Relaxed point defects in Pd2TaCu (I4/mmm)

Each is one defect in a periodic cell, named by the atoms that it adds and removes. Nearby atoms may have rearranged, and its site needn't be the most stable one. Unless it was free, the lattice is the bulk crystal's, which may come from another functional.

One Pd vacancy (Cu16Pd31Ta16), relaxed in r2SCAN:
63
Lattice="7.7332 7.7332 0 0 -7.7332 7.7652 15.4664 -15.4664 15.5304" pbc="T T T"
Pd 0 -1.934 1.943
Pd 3.868 1.933 1.94
Pd 5.802 3.865 1.941
Cu 3.863 -3.867 3.884
Cu 3.87 0 3.884
Cu 7.733 0.002 3.895
Ta 9.661 1.933 3.89
Pd 1.931 -3.872 5.826
Pd 5.805 -3.869 5.822
Pd 3.867 -1.933 5.824
Pd 7.733 -1.917 5.848
Pd 9.664 0.005 5.826
Pd 11.616 1.933 5.8
Ta 3.863 -7.73 7.763
Cu 5.802 -5.8 7.752
Ta 3.863 -3.87 7.763
Ta 7.733 -3.872 7.758
Cu 5.8 -1.937 7.763
Cu 9.666 -1.937 7.763
Cu 13.533 -1.93 7.763
Pd 3.867 -9.667 9.706
Pd 7.733 -9.666 9.708
Pd 5.802 -7.731 9.706
Pd 9.664 -7.731 9.706
Pd 7.733 -5.8 9.706
Pd 11.599 -5.8 9.705
Pd 9.664 -3.869 9.706
Pd 13.554 -3.887 9.706
Cu 11.604 -11.6 11.649
Cu 11.596 -7.733 11.649
Ta 13.562 -5.8 11.584
Cu 15.466 -3.884 11.608
Ta 5.803 -9.671 11.65
Ta 9.663 -9.671 11.65
Ta 13.536 -9.662 11.65
Pd 15.466 -5.8 13.545
Pd 9.661 -11.603 13.587
Pd 13.536 -11.605 13.591
Pd 11.6 -9.667 13.589
Pd 15.466 -9.682 13.613
Pd 13.539 -7.731 13.587
Pd 17.394 -7.731 13.587
Pd 19.317 -5.8 13.565
Ta 11.604 -15.463 15.528
Cu 9.664 -13.533 15.517
Ta 11.604 -11.603 15.528
Cu 17.4 -9.663 15.529
Ta 15.466 -7.728 15.523
Ta 15.466 -15.438 15.594
Cu 13.55 -13.533 15.57
Cu 17.383 -13.533 15.57
Ta 15.466 -11.628 15.594
Pd 11.6 -17.4 17.472
Pd 13.554 -15.446 17.472
Pd 17.379 -15.446 17.472
Pd 17.379 -11.621 17.472
Ta 17.371 -13.533 19.349
Cu 15.466 -19.335 19.426
Ta 17.397 -17.396 19.415
Cu 15.466 -15.449 19.373
Ta 21.272 -13.533 19.42
Pd 15.466 -21.266 21.398
Pd 21.269 -15.461 21.356
